Relaxed structures: P4/mmm SrNb4O6(001) on R-3m KNdTe2(10-14)

5 cells of SrNb4O6(001) on 2 of KNdTe2(10-14), with [2-10] along [1-210]; the film is strained by +4.2% and −1.2% in the plane and −0.6% along its normal. The learned potential PET-MAD placed the film on the substrate, for up to three pairs of terminations. DFT then relaxed up to 6 Å on each side of the interface, with the rest of the substrate held and the rest of the film rigid, and the same atoms of each slab alone.

The interface (14 K, 40 Nb, 14 Nd, 60 O, 10 Sr and 28 Te atoms), relaxed in r2SCAN+rVV10:
166
Lattice="9.1912 0 0 0 9.6962 0 0 0 50.4" pbc="T T F"
Te 2.303 8.787 6.517
Te 6.899 8.787 6.517
K 0.006 6.153 6.686
K 4.601 6.153 6.686
Te 2.299 3.461 6.844
Te 6.895 3.461 6.844
Nd 0.003 1.187 6.928
Nd 4.599 1.187 6.928
Te 4.595 1.319 10.058
Te 9.19 1.319 10.058
Nd 2.298 3.588 10.08
Nd 6.893 3.588 10.08
K 2.298 8.402 10.07
K 6.894 8.402 10.07
Te 4.591 5.808 10.211
Te 9.187 5.808 10.211
Te 2.298 3.623 13.336
Te 6.893 3.623 13.336
K 0 0.984 13.477
K 4.596 0.984 13.477
Nd 0 5.832 13.477
Nd 4.596 5.832 13.477
Te 2.298 8.041 13.617
Te 6.893 8.041 13.617
Te 0 5.801 16.667
Te 4.596 5.801 16.667
K 2.298 3.162 16.807
K 6.893 3.162 16.807
Nd 2.298 8.01 16.807
Nd 6.893 8.01 16.807
Te 0 0.523 16.948
Te 4.596 0.523 16.948
Te 2.298 7.979 19.998
Te 6.893 7.979 19.998
Nd 0 0.492 20.138
Nd 4.596 0.492 20.138
K 0 5.34 20.138
K 4.596 5.34 20.138
Te 2.298 2.701 20.279
Te 6.893 2.701 20.279
Te 0.012 0.508 23.303
Te 4.587 0.511 23.321
Nd 6.899 2.732 23.443
K 6.888 7.52 23.406
Nd 2.302 2.751 23.496
K 2.294 7.497 23.504
Te 4.607 4.884 23.737
Te 9.181 4.896 23.734
K 9.161 0.114 26.534
K 4.519 9.627 26.575
Te 6.928 2.63 26.747
Te 6.792 7.186 26.843
Te 2.289 2.708 26.879
Nd 4.649 4.742 27.054
Nd 9.048 5.101 27.073
Te 2.247 7.048 27.101
O 4.796 4.514 29.409
O 8.912 5.288 29.409
O 1.011 1.708 29.732
O 6.638 0.3 29.778
O 3.474 8.361 29.766
Sr 7.88 2.788 29.918
Sr 2.256 4.887 29.884
Sr 5.825 6.94 29.897
Sr 0.748 8.895 29.872
Sr 4.22 1.038 29.961
O 1.391 6.873 31.304
O 7.873 7.794 31.304
O 3.196 3.018 31.354
O 6.848 4.985 31.401
Nb 8.745 5.819 31.438
O 5.91 2.29 31.463
Nb 5.043 4.062 31.478
Nb 1.407 2.016 31.563
O 0.447 3.894 31.613
O 4.054 6.002 31.558
Nb 3.235 7.832 31.573
Nb 7.004 9.576 31.563
O 2.361 0.172 31.684
O 8.73 0.899 31.708
O 5.163 8.66 31.796
O 8.729 5.931 33.343
O 4.941 4.143 33.376
O 6.803 0.244 33.453
O 1.35 2.054 33.487
O 3.066 7.896 33.483
Sr 4.127 0.963 33.712
Sr 7.789 2.88 33.67
Sr 2.235 4.922 33.734
Sr 5.892 6.82 33.74
Sr 0.509 8.887 33.742
O 2.251 0.111 35.362
O 8.684 1.079 35.366
O 5.928 2.05 35.362
O 3.169 3.018 35.366
O 0.413 3.989 35.362
O 6.846 4.957 35.366
O 4.09 5.928 35.362
O 1.331 6.896 35.366
O 7.766 7.868 35.362
O 5.007 8.836 35.366
Nb 6.845 0.11 35.545
Nb 1.33 2.049 35.545
Nb 5.006 3.989 35.545
Nb 8.683 5.928 35.545
Nb 3.168 7.867 35.545
Nb 2.25 0.11 37.477
Nb 8.684 1.083 37.481
Nb 5.927 2.049 37.477
Nb 3.169 3.023 37.481
Nb 0.412 3.989 37.477
Nb 6.845 4.962 37.481
Nb 4.089 5.928 37.477
Nb 1.331 6.901 37.481
Nb 7.765 7.867 37.477
Nb 5.007 8.84 37.481
O 4.087 1.079 37.562
O 7.764 3.019 37.562
O 2.249 4.958 37.562
O 5.925 6.897 37.562
O 0.411 8.836 37.562
O 2.251 0.11 39.598
Nb 6.845 0.109 39.598
O 8.683 1.08 39.598
Nb 1.33 2.049 39.598
O 5.928 2.049 39.598
O 3.168 3.02 39.598
O 0.413 3.988 39.598
Nb 5.006 3.988 39.598
O 6.844 4.959 39.598
O 4.09 5.927 39.598
Nb 8.683 5.927 39.598
O 1.33 6.898 39.598
Nb 3.168 7.866 39.598
O 7.766 7.867 39.598
O 5.006 8.837 39.598
O 4.086 1.078 41.63
O 7.763 3.018 41.63
O 2.248 4.957 41.63
O 5.924 6.896 41.63
O 0.41 8.835 41.63
Nb 2.253 0.102 41.792
Nb 8.682 1.081 41.779
Nb 5.93 2.041 41.792
Nb 3.168 3.02 41.779
Nb 0.415 3.98 41.792
Nb 6.844 4.96 41.779
Nb 4.091 5.919 41.792
Nb 1.329 6.899 41.779
Nb 7.768 7.859 41.792
Nb 5.006 8.838 41.779
Nb 6.846 0.116 43.688
Nb 1.331 2.055 43.688
Nb 5.008 3.994 43.688
Nb 8.684 5.934 43.688
Nb 3.17 7.873 43.688
O 2.251 0.113 43.803
O 8.681 1.081 43.818
O 5.928 2.052 43.803
O 3.166 3.021 43.818
O 0.413 3.991 43.803
O 6.843 4.96 43.818
O 4.089 5.931 43.803
O 1.328 6.899 43.818
O 7.766 7.87 43.803
O 5.005 8.838 43.818

The strained slab of P4/mmm SrNb4O6(001) alone (40 Nb, 60 O and 10 Sr atoms), relaxed in r2SCAN+rVV10:
110
Lattice="9.1912 0 0 0 9.6962 0 0 0 28" pbc="T T F"
O 6.75 0.331 6.931
O 1.224 2.3 6.938
O 4.902 4.232 6.939
O 8.605 6.142 6.938
O 3.075 8.059 6.934
Sr 4.202 0.769 7.207
Sr 7.875 2.715 7.207
Sr 2.352 4.657 7.205
Sr 6.029 6.588 7.21
Sr 0.52 8.511 7.203
O 2.272 0.106 8.814
O 8.765 0.927 8.785
Nb 1.409 1.889 8.812
O 5.946 2.045 8.828
O 3.25 2.866 8.782
Nb 5.084 3.827 8.815
O 6.927 4.801 8.782
Nb 8.762 5.765 8.822
O 1.411 6.743 8.801
Nb 3.249 7.705 8.819
O 7.786 7.862 8.83
O 5.089 8.679 8.782
Nb 6.927 9.645 8.811
O 0.434 3.986 8.86
O 4.111 5.924 8.86
O 6.817 0.186 10.718
O 1.315 2.111 10.72
O 4.984 4.052 10.722
O 8.642 6.015 10.724
O 3.136 7.966 10.722
Sr 4.118 1.022 11.028
Sr 7.797 2.959 11.023
Sr 2.29 4.892 11.016
Sr 5.968 6.843 11.024
Sr 0.451 8.775 11.021
O 2.258 0.122 12.652
O 8.69 1.09 12.656
O 5.934 2.061 12.652
O 3.176 3.029 12.656
O 0.42 4 12.652
O 6.852 4.969 12.656
O 4.096 5.94 12.652
O 1.337 6.908 12.656
O 7.773 7.879 12.652
O 5.014 8.847 12.656
Nb 6.851 0.121 12.834
Nb 1.337 2.061 12.834
Nb 5.013 4 12.834
Nb 8.69 5.939 12.834
Nb 3.175 7.878 12.834
Nb 2.257 0.121 14.766
Nb 8.69 1.095 14.77
Nb 5.933 2.061 14.766
Nb 3.175 3.034 14.77
Nb 0.419 4 14.766
Nb 6.852 4.973 14.77
Nb 4.095 5.939 14.766
Nb 1.337 6.913 14.77
Nb 7.772 7.878 14.766
Nb 5.014 8.852 14.77
O 4.094 1.091 14.852
O 7.77 3.03 14.852
O 2.256 4.969 14.852
O 5.932 6.908 14.852
O 0.417 8.848 14.852
O 2.258 0.121 16.887
Nb 6.851 0.121 16.888
O 8.689 1.092 16.888
Nb 1.336 2.06 16.888
O 5.934 2.06 16.887
O 3.175 3.031 16.888
O 0.42 3.999 16.887
Nb 5.013 3.999 16.888
O 6.851 4.97 16.888
O 4.096 5.939 16.887
Nb 8.689 5.938 16.888
O 1.336 6.91 16.888
Nb 3.175 7.878 16.888
O 7.773 7.878 16.887
O 5.013 8.849 16.888
O 4.093 1.09 18.92
O 7.769 3.029 18.92
O 2.255 4.968 18.92
O 5.931 6.907 18.92
O 0.416 8.847 18.92
Nb 2.26 0.113 19.082
Nb 8.689 1.093 19.069
Nb 5.936 2.052 19.082
Nb 3.174 3.032 19.069
Nb 0.422 3.991 19.082
Nb 6.851 4.971 19.069
Nb 4.098 5.931 19.082
Nb 1.336 6.91 19.069
Nb 7.775 7.87 19.082
Nb 5.013 8.85 19.069
Nb 6.853 0.127 20.977
Nb 1.338 2.067 20.977
Nb 5.014 4.006 20.977
Nb 8.691 5.945 20.977
Nb 3.176 7.884 20.977
O 2.258 0.125 21.093
O 8.688 1.093 21.108
O 5.934 2.064 21.093
O 3.173 3.032 21.108
O 0.419 4.003 21.093
O 6.849 4.971 21.108
O 4.096 5.942 21.093
O 1.335 6.91 21.108
O 7.772 7.881 21.093
O 5.011 8.85 21.108

The interface (14 K, 40 Nb, 14 Nd, 60 O, 10 Sr and 28 Te atoms), relaxed in r2SCAN+rVV10:
166
Lattice="9.1912 0 0 0 9.6962 0 0 0 50.4" pbc="T T F"
Te 2.303 8.787 6.504
Te 6.899 8.787 6.504
K 0.006 6.153 6.673
K 4.601 6.153 6.673
Te 2.299 3.461 6.83
Te 6.895 3.461 6.83
Nd 0.003 1.187 6.914
Nd 4.599 1.187 6.914
Te 4.595 1.319 10.045
Te 9.19 1.319 10.045
Nd 2.298 3.588 10.066
Nd 6.893 3.588 10.066
K 2.298 8.402 10.056
K 6.894 8.402 10.056
Te 4.591 5.808 10.198
Te 9.187 5.808 10.198
Te 2.298 3.623 13.322
Te 6.893 3.623 13.322
K 0 0.984 13.463
K 4.596 0.984 13.463
Nd 0 5.832 13.463
Nd 4.596 5.832 13.463
Te 2.298 8.041 13.603
Te 6.893 8.041 13.603
Te 0 5.801 16.653
Te 4.596 5.801 16.653
K 2.298 3.162 16.794
K 6.893 3.162 16.794
Nd 2.298 8.01 16.794
Nd 6.893 8.01 16.794
Te 0 0.523 16.934
Te 4.596 0.523 16.934
Te 2.298 7.979 19.984
Te 6.893 7.979 19.984
Nd 0 0.492 20.125
Nd 4.596 0.492 20.125
K 0 5.34 20.125
K 4.596 5.34 20.125
Te 2.298 2.701 20.265
Te 6.893 2.701 20.265
Te 0.021 0.483 23.304
Te 4.592 0.512 23.261
Nd 2.255 2.757 23.427
K 2.258 7.499 23.395
K 6.923 7.491 23.397
Nd 6.966 2.721 23.458
Te 4.605 4.875 23.632
Te 9.19 4.867 23.696
K 4.525 9.644 26.454
Te 6.95 2.607 26.719
Te 2.266 2.753 26.728
K 9.111 9.68 26.68
Nd 4.532 4.888 26.785
Te 6.845 6.878 26.785
Te 2.076 7.095 26.801
Nd 9.153 4.847 27.736
O 4.585 4.875 29.408
O 9.185 0.02 29.499
O 0.822 3.015 29.544
O 7.47 4.029 29.539
O 6.397 0.967 29.584
O 3.688 1.902 29.594
Nb 8.173 1.952 29.58
Nb 2.769 3.742 29.577
O 1.707 5.694 29.565
Nb 6.407 6.011 29.576
O 8.362 6.723 29.554
Nb 1.026 7.757 29.572
O 5.489 7.848 29.605
O 2.786 8.783 29.587
Nb 4.589 0.028 29.721
Nb 9.187 0.028 31.515
Nb 7.351 3.91 31.542
Nb 4.59 4.872 31.508
Nb 6.457 1.023 31.604
Nb 3.658 1.984 31.608
Nb 0.897 2.921 31.576
Nb 1.833 5.835 31.559
Nb 8.282 6.818 31.583
Nb 5.525 7.769 31.616
Nb 2.731 8.726 31.608
O 1.827 0.989 31.696
O 5.508 2.952 31.673
O 9.186 4.87 31.716
O 3.675 6.796 31.679
O 7.359 8.758 31.697
Nb 4.59 0.028 33.737
O 9.188 0.028 33.717
O 6.428 1.002 33.733
O 3.673 1.971 33.738
Nb 8.272 1.965 33.721
O 0.914 2.942 33.724
Nb 2.753 3.916 33.722
O 7.354 3.909 33.721
O 4.592 4.876 33.692
O 1.828 5.841 33.727
Nb 6.433 5.833 33.721
O 8.269 6.81 33.726
Nb 0.91 7.786 33.722
O 5.512 7.781 33.742
O 2.752 8.752 33.735
Nb 9.187 0.032 35.834
O 1.834 0.999 35.753
Nb 6.43 1.002 35.832
Nb 3.672 1.971 35.834
Nb 0.915 2.942 35.832
O 5.51 2.938 35.753
Nb 7.349 3.91 35.834
Nb 4.592 4.881 35.832
O 9.187 4.877 35.753
Nb 1.834 5.849 35.834
O 3.672 6.816 35.753
Nb 8.268 6.82 35.832
Nb 5.511 7.789 35.834
Nb 2.753 8.759 35.832
O 7.349 8.755 35.753
Nb 4.592 0.03 37.767
Nb 8.268 1.969 37.767
Nb 2.754 3.908 37.767
Nb 6.43 5.847 37.767
Nb 0.915 7.787 37.767
O 9.19 0.031 37.949
O 6.428 1.002 37.946
O 3.675 1.97 37.949
O 0.914 2.941 37.946
O 7.351 3.909 37.949
O 4.59 4.88 37.946
O 1.837 5.849 37.949
O 8.267 6.819 37.946
O 5.513 7.788 37.949
O 2.752 8.758 37.946
Sr 1.845 1.015 39.632
Sr 5.521 2.954 39.632
Sr 0.007 4.893 39.632
Sr 3.683 6.832 39.632
Sr 7.36 8.772 39.632
O 4.577 0.012 39.865
O 8.254 1.951 39.865
O 2.739 3.89 39.865
O 6.415 5.829 39.865
O 0.901 7.769 39.865
O 0 0.029 41.811
Nb 4.59 0.031 41.814
O 6.421 0.996 41.809
O 3.677 1.968 41.811
Nb 8.267 1.97 41.814
O 0.906 2.936 41.809
Nb 2.752 3.909 41.814
O 7.353 3.907 41.811
O 4.583 4.875 41.809
O 1.838 5.847 41.811
Nb 6.429 5.848 41.814
O 8.259 6.814 41.809
Nb 0.914 7.787 41.814
O 5.515 7.786 41.811
O 2.744 8.753 41.809
Sr 1.846 1.012 43.346
Sr 5.523 2.951 43.346
Sr 0.008 4.891 43.346
Sr 3.684 6.83 43.346
Sr 7.361 8.769 43.346
O 8.242 1.938 43.735
O 2.728 3.877 43.735
O 6.404 5.816 43.735
O 0.889 7.756 43.735
O 4.566 9.695 43.735

The strained slab of P4/mmm SrNb4O6(001) alone (40 Nb, 60 O and 10 Sr atoms), relaxed in r2SCAN+rVV10:
110
Lattice="9.1912 0 0 0 9.6962 0 0 0 28" pbc="T T F"
O 0.019 0.122 6.936
O 6.452 1.092 6.924
O 3.696 2.061 6.936
O 0.937 3.031 6.924
O 7.372 4 6.936
O 4.614 4.97 6.924
O 1.858 5.94 6.936
O 8.29 6.909 6.924
O 5.534 7.879 6.936
O 2.776 8.848 6.924
Nb 4.614 0.121 7.037
Nb 8.29 2.061 7.036
Nb 2.777 4 7.036
Nb 6.452 5.941 7.036
Nb 0.938 7.879 7.036
Nb 0.018 0.123 8.94
Nb 3.694 2.063 8.94
Nb 7.372 4 8.941
Nb 1.857 5.94 8.94
Nb 5.533 7.878 8.941
Nb 6.455 1.092 8.953
Nb 0.939 3.03 8.953
Nb 4.614 4.969 8.953
Nb 8.292 6.91 8.953
Nb 2.776 8.848 8.953
O 1.857 1.091 9.086
O 5.534 3.031 9.086
O 0.019 4.97 9.086
O 3.695 6.909 9.086
O 7.372 8.848 9.086
O 0.019 0.121 11.114
Nb 4.614 0.121 11.124
O 6.452 1.091 11.109
O 3.696 2.061 11.114
Nb 8.291 2.061 11.122
O 0.937 3.031 11.109
Nb 2.776 4 11.122
O 7.372 4 11.114
O 4.614 4.97 11.109
O 1.857 5.939 11.114
Nb 6.453 5.939 11.123
O 8.291 6.909 11.109
Nb 0.938 7.878 11.123
O 5.534 7.878 11.114
O 2.776 8.849 11.109
O 1.857 1.09 13.139
O 5.533 3.029 13.139
O 0.019 4.968 13.139
O 3.695 6.907 13.139
O 7.372 8.847 13.139
Nb 0.019 0.123 13.219
Nb 6.453 1.094 13.217
Nb 3.696 2.062 13.219
Nb 0.939 3.033 13.217
Nb 7.372 4.001 13.219
Nb 4.615 4.972 13.217
Nb 1.857 5.941 13.219
Nb 8.291 6.911 13.217
Nb 5.534 7.88 13.219
Nb 2.777 8.851 13.217
Nb 4.615 0.121 15.152
Nb 8.292 2.06 15.152
Nb 2.777 3.999 15.152
Nb 6.453 5.938 15.152
Nb 0.939 7.878 15.152
O 0.022 0.122 15.335
O 6.452 1.093 15.331
O 3.698 2.061 15.335
O 0.937 3.032 15.331
O 7.375 4 15.335
O 4.614 4.971 15.331
O 1.86 5.94 15.335
O 8.29 6.91 15.331
O 5.536 7.879 15.335
O 2.775 8.85 15.331
Sr 1.868 1.106 17.017
Sr 5.545 3.045 17.017
Sr 0.03 4.984 17.017
Sr 3.707 6.923 17.017
Sr 7.383 8.863 17.017
O 4.6 0.103 17.25
O 8.277 2.042 17.25
O 2.762 3.981 17.25
O 6.439 5.92 17.25
O 0.924 7.86 17.25
O 0.023 0.12 19.196
Nb 4.614 0.122 19.199
O 6.444 1.087 19.195
O 3.7 2.059 19.196
Nb 8.29 2.061 19.199
O 0.929 3.027 19.195
Nb 2.775 4 19.199
O 7.376 3.998 19.196
O 4.606 4.966 19.195
O 1.861 5.938 19.196
Nb 6.452 5.939 19.199
O 8.283 6.905 19.195
Nb 0.937 7.879 19.199
O 5.538 7.877 19.196
O 2.768 8.844 19.195
Sr 1.869 1.103 20.731
Sr 5.546 3.043 20.731
Sr 0.031 4.982 20.731
Sr 3.708 6.921 20.731
Sr 7.384 8.86 20.731
O 4.589 0.09 21.121
O 8.266 2.029 21.121
O 2.751 3.968 21.121
O 6.427 5.907 21.121
O 0.913 7.847 21.121
